Relaxed structures from a DFT study of PH3 adsorbed on α-quartz SiO2(0001) with 9.7 geminal silanols per nm²

They can include metastable forms and reference structures, such as a clean host or a free molecule. Learned potentials proposed many of the starting structures, and made any amorphous part.

A slab (H31O84PSi35), relaxed in r2SCAN+rVV10 with the first 56 atoms held:
151
Lattice="12.8783 0 0 -6.4392 11.153 0 0 0 26" pbc="T T F"
O 4.898 0.035 5
H 0.004 0.703 5.009
O 0.299 1.628 5
H 8.283 2.296 5.009
O 8.578 3.221 5
H 3.683 3.89 5.009
O 3.978 4.815 5
H -0.916 5.483 5.009
O -0.621 6.408 5
H 7.363 7.076 5.009
O 7.658 8.001 5
H 2.764 8.669 5.009
O 3.058 9.595 5
H -1.836 10.263 5.009
H 6.634 0.006 5.192
H 2.035 1.599 5.192
H 10.314 3.192 5.192
H 5.714 4.786 5.192
H 1.115 6.379 5.192
H -3.485 7.972 5.192
H 4.794 9.565 5.192
O 7.541 0.274 5.441
O 2.942 1.867 5.441
O -1.658 3.46 5.441
O 6.621 5.053 5.441
O 2.022 6.647 5.441
O -2.578 8.24 5.441
O 5.701 9.833 5.441
Si 4.106 0.968 6.098
Si -0.493 2.562 6.098
Si 7.786 4.155 6.098
Si 3.187 5.748 6.098
Si -1.413 7.341 6.098
Si 6.866 8.935 6.098
Si 2.267 10.528 6.098
O 9.677 0.513 6.697
O 5.077 2.107 6.697
O 0.478 3.7 6.697
O 8.757 5.293 6.697
O 4.157 6.887 6.697
O -0.442 8.48 6.697
O -5.042 10.073 6.697
O -0.869 1.538 7.291
O 7.41 3.131 7.291
O 2.81 4.724 7.291
O -1.789 6.317 7.291
O 6.49 7.911 7.291
O 1.891 9.504 7.291
O -2.709 11.097 7.291
Si 10.744 0.739 7.89
Si 6.144 2.333 7.89
Si 1.545 3.926 7.89
Si -3.054 5.519 7.89
Si 5.224 7.113 7.89
Si 0.625 8.706 7.89
Si -3.974 10.299 7.89
O 6.618 0.914 8.486
O 2.023 2.507 8.481
O 10.296 4.099 8.486
O 5.695 5.693 8.486
O 1.096 7.285 8.485
O -3.503 8.879 8.485
O 4.777 10.473 8.486
O 10.067 1.574 9.096
O 5.465 3.167 9.095
O 0.867 4.759 9.096
O 9.144 6.354 9.095
O 4.546 7.948 9.096
O -0.054 9.54 9.095
O -4.651 11.134 9.095
Si 1.75 1.477 9.696
Si 10.027 3.068 9.7
Si 5.425 4.661 9.7
Si 0.827 6.254 9.699
Si -3.773 7.848 9.7
Si 4.507 9.442 9.701
Si -0.094 11.034 9.699
O 4.892 0.09 10.372
O 0.297 1.692 10.364
O 8.575 3.275 10.376
O 3.973 4.867 10.376
O -0.625 6.46 10.376
O 7.656 8.06 10.381
O 3.055 9.651 10.377
O 7.485 0.115 10.821
O 2.89 1.713 10.819
O -1.708 3.309 10.819
O 6.568 4.897 10.819
O 1.97 6.493 10.817
O -2.628 8.085 10.818
O 5.649 9.679 10.82
Si 4.188 1.03 11.483
Si -0.411 2.622 11.482
Si 7.867 4.217 11.484
Si 3.266 5.81 11.484
Si -1.332 7.403 11.484
Si 6.947 9 11.49
Si 2.345 10.589 11.487
O 9.847 0.535 11.996
O 5.26 2.124 11.986
O 0.656 3.714 11.999
O 8.935 5.313 11.988
O 4.338 6.903 11.986
O -0.261 8.496 11.988
O -4.867 10.098 12
O 3.742 0.199 12.796
O -0.86 1.776 12.78
O 7.418 3.389 12.799
O 2.814 4.986 12.799
O -1.782 6.575 12.798
O 6.495 8.168 12.801
O 1.898 9.757 12.8
Si 10.77 0.885 13.285
Si 6.168 2.482 13.281
Si 1.571 4.073 13.29
Si -3.032 5.669 13.282
Si 5.247 7.26 13.282
Si 0.647 8.854 13.284
Si -3.946 10.449 13.288
O 6.909 1.234 13.996
O 2.331 2.829 13.993
O -2.293 4.42 13.995
O 5.988 6.01 13.994
O 1.385 7.604 13.999
O -3.198 9.194 13.986
O 5.055 10.781 13.999
H 6.5 0.364 14.18
H 1.902 1.983 14.228
H 10.184 3.545 14.169
H 5.58 5.141 14.18
H 0.976 6.735 14.184
H -3.611 8.329 14.181
H 4.644 9.912 14.176
H 0.629 0.025 14.311
O 1.588 0.187 14.316
H 8.892 1.598 14.276
O 9.847 1.79 14.293
H 4.286 3.184 14.275
O 5.241 3.379 14.288
H -0.305 4.764 14.291
O 0.647 4.971 14.301
H 7.969 6.372 14.282
O 8.923 6.565 14.293
H 3.363 7.955 14.279
O 4.317 8.151 14.292
H -1.233 9.558 14.277
O -0.278 9.753 14.29
P -0.447 2.333 16.412
H -1.31 3.404 16.756
H 11.717 1.387 17.189
H 0.48 2.627 17.444

A slab (H31O84PSi35), relaxed in r2SCAN+rVV10 with the first 56 atoms held:
151
Lattice="12.8783 0 0 -6.4392 11.153 0 0 0 26" pbc="T T F"
O 4.898 0.035 5
H 0.004 0.703 5.009
O 0.299 1.628 5
H 8.283 2.296 5.009
O 8.578 3.221 5
H 3.683 3.89 5.009
O 3.978 4.815 5
H -0.916 5.483 5.009
O -0.621 6.408 5
H 7.363 7.076 5.009
O 7.658 8.001 5
H 2.764 8.669 5.009
O 3.058 9.595 5
H -1.836 10.263 5.009
H 6.634 0.006 5.192
H 2.035 1.599 5.192
H 10.314 3.192 5.192
H 5.714 4.786 5.192
H 1.115 6.379 5.192
H -3.485 7.972 5.192
H 4.794 9.565 5.192
O 7.541 0.274 5.441
O 2.942 1.867 5.441
O -1.658 3.46 5.441
O 6.621 5.053 5.441
O 2.022 6.647 5.441
O -2.578 8.24 5.441
O 5.701 9.833 5.441
Si 4.106 0.968 6.098
Si -0.493 2.562 6.098
Si 7.786 4.155 6.098
Si 3.187 5.748 6.098
Si -1.413 7.341 6.098
Si 6.866 8.935 6.098
Si 2.267 10.528 6.098
O 9.677 0.513 6.697
O 5.077 2.107 6.697
O 0.478 3.7 6.697
O 8.757 5.293 6.697
O 4.157 6.887 6.697
O -0.442 8.48 6.697
O -5.042 10.073 6.697
O -0.869 1.538 7.291
O 7.41 3.131 7.291
O 2.81 4.724 7.291
O -1.789 6.317 7.291
O 6.49 7.911 7.291
O 1.891 9.504 7.291
O -2.709 11.097 7.291
Si 10.744 0.739 7.89
Si 6.144 2.333 7.89
Si 1.545 3.926 7.89
Si -3.054 5.519 7.89
Si 5.224 7.113 7.89
Si 0.625 8.706 7.89
Si -3.974 10.299 7.89
O 6.617 0.913 8.486
O 2.023 2.506 8.481
O 10.296 4.099 8.485
O 5.695 5.693 8.486
O 1.096 7.285 8.484
O -3.503 8.879 8.485
O 4.777 10.473 8.486
O 10.067 1.574 9.096
O 5.465 3.167 9.095
O 0.867 4.759 9.097
O 9.145 6.355 9.095
O 4.546 7.948 9.096
O -0.054 9.54 9.095
O -4.651 11.134 9.096
Si 1.751 1.477 9.696
Si 10.028 3.069 9.7
Si 5.426 4.661 9.699
Si 0.827 6.254 9.699
Si -3.772 7.849 9.7
Si 4.508 9.442 9.701
Si -0.094 11.034 9.699
O 4.892 0.089 10.372
O 0.297 1.692 10.364
O 8.575 3.276 10.376
O 3.973 4.867 10.376
O -0.625 6.46 10.376
O 7.657 8.06 10.382
O 3.056 9.651 10.378
O 7.486 0.115 10.82
O 2.89 1.713 10.818
O -1.708 3.31 10.818
O 6.569 4.897 10.818
O 1.97 6.493 10.816
O -2.627 8.085 10.817
O 5.65 9.68 10.82
Si 4.188 1.031 11.484
Si -0.41 2.623 11.481
Si 7.867 4.217 11.484
Si 3.267 5.811 11.484
Si -1.331 7.403 11.484
Si 6.948 9.001 11.49
Si 2.346 10.59 11.487
O 9.847 0.536 11.996
O 5.26 2.125 11.986
O 0.657 3.715 11.998
O 8.936 5.314 11.988
O 4.339 6.905 11.986
O -0.261 8.497 11.988
O -4.867 10.099 12
O 3.742 0.201 12.797
O -0.86 1.777 12.779
O 7.419 3.39 12.799
O 2.815 4.987 12.799
O -1.781 6.576 12.798
O 6.495 8.17 12.801
O 1.898 9.759 12.8
Si 10.77 0.886 13.284
Si 6.168 2.483 13.281
Si 1.571 4.074 13.288
Si -3.032 5.67 13.281
Si 5.247 7.26 13.282
Si 0.647 8.855 13.284
Si -3.945 10.45 13.289
O 6.909 1.234 13.995
O 2.331 2.83 13.992
O -2.293 4.421 13.996
O 5.99 6.01 13.992
O 1.385 7.605 13.999
O -3.198 9.195 13.987
O 5.056 10.782 13.997
H 6.5 0.365 14.181
H 1.901 1.985 14.228
H 10.184 3.546 14.171
H 5.581 5.141 14.179
H 0.977 6.736 14.183
H -3.611 8.33 14.181
H 4.644 9.913 14.176
H 0.629 0.025 14.312
O 1.588 0.187 14.317
H 8.892 1.598 14.274
O 9.847 1.79 14.294
H 4.287 3.185 14.275
O 5.242 3.38 14.288
H -0.306 4.767 14.286
O 0.646 4.972 14.299
H 7.969 6.374 14.28
O 8.923 6.567 14.291
H 3.364 7.955 14.279
O 4.318 8.15 14.292
H -1.232 9.559 14.278
O -0.278 9.753 14.29
P -0.443 2.334 16.404
H -1.313 3.396 16.755
H 11.744 1.383 17.196
H 0.496 2.642 17.422

A slab (H31O84PSi35), relaxed in r2SCAN+rVV10 with the first 56 atoms held:
151
Lattice="12.8783 0 0 -6.4392 11.153 0 0 0 26" pbc="T T F"
O 4.898 0.035 5
H 0.004 0.703 5.009
O 0.299 1.628 5
H 8.283 2.296 5.009
O 8.578 3.221 5
H 3.683 3.89 5.009
O 3.978 4.815 5
H -0.916 5.483 5.009
O -0.621 6.408 5
H 7.363 7.076 5.009
O 7.658 8.001 5
H 2.764 8.669 5.009
O 3.058 9.595 5
H -1.836 10.263 5.009
H 6.634 0.006 5.192
H 2.035 1.599 5.192
H 10.314 3.192 5.192
H 5.714 4.786 5.192
H 1.115 6.379 5.192
H -3.485 7.972 5.192
H 4.794 9.565 5.192
O 7.541 0.274 5.441
O 2.942 1.867 5.441
O -1.658 3.46 5.441
O 6.621 5.053 5.441
O 2.022 6.647 5.441
O -2.578 8.24 5.441
O 5.701 9.833 5.441
Si 4.106 0.968 6.098
Si -0.493 2.562 6.098
Si 7.786 4.155 6.098
Si 3.187 5.748 6.098
Si -1.413 7.341 6.098
Si 6.866 8.935 6.098
Si 2.267 10.528 6.098
O 9.677 0.513 6.697
O 5.077 2.107 6.697
O 0.478 3.7 6.697
O 8.757 5.293 6.697
O 4.157 6.887 6.697
O -0.442 8.48 6.697
O -5.042 10.073 6.697
O -0.869 1.538 7.291
O 7.41 3.131 7.291
O 2.81 4.724 7.291
O -1.789 6.317 7.291
O 6.49 7.911 7.291
O 1.891 9.504 7.291
O -2.709 11.097 7.291
Si 10.744 0.739 7.89
Si 6.144 2.333 7.89
Si 1.545 3.926 7.89
Si -3.054 5.519 7.89
Si 5.224 7.113 7.89
Si 0.625 8.706 7.89
Si -3.974 10.299 7.89
O 6.617 0.914 8.486
O 2.017 2.505 8.484
O 10.296 4.099 8.485
O 5.696 5.693 8.485
O 1.096 7.286 8.486
O -3.495 8.879 8.48
O 4.777 10.472 8.483
O 10.065 1.574 9.095
O 5.465 3.168 9.095
O 0.865 4.76 9.095
O 9.147 6.355 9.095
O 4.547 7.948 9.096
O -0.053 9.541 9.095
O -4.652 11.132 9.096
Si 1.747 1.474 9.698
Si 10.026 3.068 9.7
Si 5.427 4.663 9.699
Si 0.825 6.254 9.699
Si -3.768 7.851 9.695
Si 4.508 9.442 9.699
Si -0.092 11.035 9.699
O 4.894 0.088 10.374
O 0.295 1.681 10.375
O 8.576 3.278 10.379
O 3.975 4.872 10.377
O -0.628 6.46 10.376
O 7.657 8.066 10.364
O 3.055 9.649 10.374
O 7.489 0.118 10.819
O 2.89 1.713 10.817
O -1.708 3.304 10.818
O 6.57 4.9 10.818
O 1.966 6.489 10.82
O -2.628 8.087 10.817
O 5.651 9.684 10.817
Si 4.187 1.031 11.483
Si -0.411 2.622 11.484
Si 7.867 4.22 11.487
Si 3.265 5.811 11.486
Si -1.333 7.404 11.485
Si 6.949 8.998 11.48
Si 2.349 10.59 11.484
O 9.857 0.531 11.989
O 5.259 2.125 11.985
O 0.66 3.716 11.988
O 8.934 5.316 11.994
O 4.327 6.911 11.994
O -0.259 8.496 11.987
O -4.864 10.092 11.997
O 3.738 0.205 12.797
O -0.86 1.794 12.798
O 7.416 3.39 12.799
O 2.819 4.98 12.798
O -1.783 6.579 12.8
O 6.499 8.152 12.777
O 1.9 9.761 12.798
Si 10.769 0.888 13.283
Si 6.168 2.481 13.28
Si 1.569 4.074 13.283
Si -3.029 5.668 13.287
Si 5.252 7.259 13.281
Si 0.65 8.854 13.282
Si -3.948 10.449 13.286
O 6.909 1.231 13.991
O 2.308 2.826 13.998
O -2.279 4.415 13.984
O 5.983 6.001 13.987
O 1.392 7.606 13.996
O -3.192 9.2 13.985
O 5.069 10.793 13.999
H 6.5 0.362 14.178
H 1.901 1.954 14.18
H 10.189 3.548 14.178
H 5.57 5.133 14.171
H 0.985 6.736 14.18
H -3.63 8.36 14.225
H 4.668 9.92 14.179
O 1.574 0.2 14.297
H 8.891 1.593 14.28
O 9.845 1.786 14.291
H 4.286 3.177 14.278
O 5.24 3.373 14.291
H -0.311 4.779 14.276
O 0.643 4.974 14.289
H 7.97 6.375 14.28
O 8.927 6.547 14.312
H 3.375 7.964 14.276
O 4.33 8.155 14.299
H -1.231 9.555 14.274
O -0.276 9.751 14.289
H -5.814 11.133 14.31
P 6.954 8.579 16.41
H 6.385 7.383 16.915
H 6.04 9.411 17.106
H -4.939 8.65 17.428

A slab (H31O84PSi35), relaxed in r2SCAN+rVV10 with the first 56 atoms held:
151
Lattice="12.8783 0 0 -6.4392 11.153 0 0 0 26" pbc="T T F"
O 4.898 0.035 5
H 0.004 0.703 5.009
O 0.299 1.628 5
H 8.283 2.296 5.009
O 8.578 3.221 5
H 3.683 3.89 5.009
O 3.978 4.815 5
H -0.916 5.483 5.009
O -0.621 6.408 5
H 7.363 7.076 5.009
O 7.658 8.001 5
H 2.764 8.669 5.009
O 3.058 9.595 5
H -1.836 10.263 5.009
H 6.634 0.006 5.192
H 2.035 1.599 5.192
H 10.314 3.192 5.192
H 5.714 4.786 5.192
H 1.115 6.379 5.192
H -3.485 7.972 5.192
H 4.794 9.565 5.192
O 7.541 0.274 5.441
O 2.942 1.867 5.441
O -1.658 3.46 5.441
O 6.621 5.053 5.441
O 2.022 6.647 5.441
O -2.578 8.24 5.441
O 5.701 9.833 5.441
Si 4.106 0.968 6.098
Si -0.493 2.562 6.098
Si 7.786 4.155 6.098
Si 3.187 5.748 6.098
Si -1.413 7.341 6.098
Si 6.866 8.935 6.098
Si 2.267 10.528 6.098
O 9.677 0.513 6.697
O 5.077 2.107 6.697
O 0.478 3.7 6.697
O 8.757 5.293 6.697
O 4.157 6.887 6.697
O -0.442 8.48 6.697
O -5.042 10.073 6.697
O -0.869 1.538 7.291
O 7.41 3.131 7.291
O 2.81 4.724 7.291
O -1.789 6.317 7.291
O 6.49 7.911 7.291
O 1.891 9.504 7.291
O -2.709 11.097 7.291
Si 10.744 0.739 7.89
Si 6.144 2.333 7.89
Si 1.545 3.926 7.89
Si -3.054 5.519 7.89
Si 5.224 7.113 7.89
Si 0.625 8.706 7.89
Si -3.974 10.299 7.89
O 6.616 0.913 8.486
O 2.018 2.506 8.486
O 10.303 4.099 8.481
O 5.696 5.693 8.485
O 1.096 7.286 8.486
O -3.503 8.878 8.484
O 4.776 10.472 8.485
O 10.067 1.574 9.095
O 5.467 3.168 9.096
O 0.866 4.76 9.095
O 9.146 6.352 9.096
O 4.544 7.948 9.095
O -0.053 9.542 9.095
O -4.654 11.133 9.095
Si 1.745 1.474 9.698
Si 10.029 3.07 9.695
Si 5.428 4.662 9.7
Si 0.826 6.254 9.7
Si -3.773 7.847 9.698
Si 4.506 9.442 9.7
Si -0.093 11.036 9.7
O 4.894 0.091 10.377
O 0.292 1.683 10.372
O 8.575 3.286 10.362
O 3.975 4.869 10.375
O -0.627 6.46 10.376
O 7.653 8.054 10.375
O 3.057 9.654 10.381
O 7.489 0.12 10.82
O 2.885 1.708 10.82
O -1.71 3.306 10.818
O 6.57 4.903 10.819
O 1.968 6.49 10.819
O -2.63 8.085 10.817
O 5.651 9.678 10.818
Si 4.185 1.03 11.487
Si -0.412 2.623 11.484
Si 7.868 4.215 11.48
Si 3.267 5.81 11.484
Si -1.333 7.403 11.484
Si 6.947 8.996 11.484
Si 2.347 10.595 11.49
O 9.85 0.539 12
O 5.247 2.128 11.995
O 0.66 3.717 11.986
O 8.934 5.307 11.998
O 4.336 6.906 11.988
O -0.261 8.496 11.986
O -4.86 10.09 11.988
O 3.738 0.198 12.799
O -0.858 1.794 12.797
O 7.419 3.368 12.777
O 2.819 4.981 12.798
O -1.785 6.578 12.798
O 6.498 8.168 12.797
O 1.895 9.762 12.801
Si 10.773 0.888 13.289
Si 6.171 2.477 13.283
Si 1.569 4.075 13.281
Si -3.03 5.667 13.288
Si 5.248 7.262 13.281
Si 0.647 8.852 13.282
Si -3.952 10.447 13.283
O 6.896 1.22 13.995
O 2.309 2.825 13.994
O -2.271 4.423 13.993
O 5.988 6.012 13.994
O 1.39 7.602 13.992
O -3.214 9.197 13.998
O 5.082 10.786 13.984
H 6.483 0.352 14.175
H 1.9 1.956 14.179
H 10.176 3.578 14.23
H 5.585 5.138 14.169
H 0.981 6.734 14.179
H -3.623 8.328 14.182
H 4.67 9.921 14.18
O 1.562 0.192 14.29
H 8.907 1.613 14.311
O 9.866 1.776 14.319
H 4.293 3.19 14.273
O 5.248 3.381 14.293
H -0.312 4.777 14.276
O 0.643 4.971 14.288
H 7.972 6.36 14.286
O 8.924 6.566 14.298
H 3.37 7.965 14.281
O 4.325 8.158 14.292
H -1.236 9.546 14.279
O -0.282 9.742 14.292
H -5.832 11.15 14.277
P 7.834 3.909 16.394
H 6.962 4.963 16.766
H 7.14 2.939 17.159
H 8.769 4.193 17.422
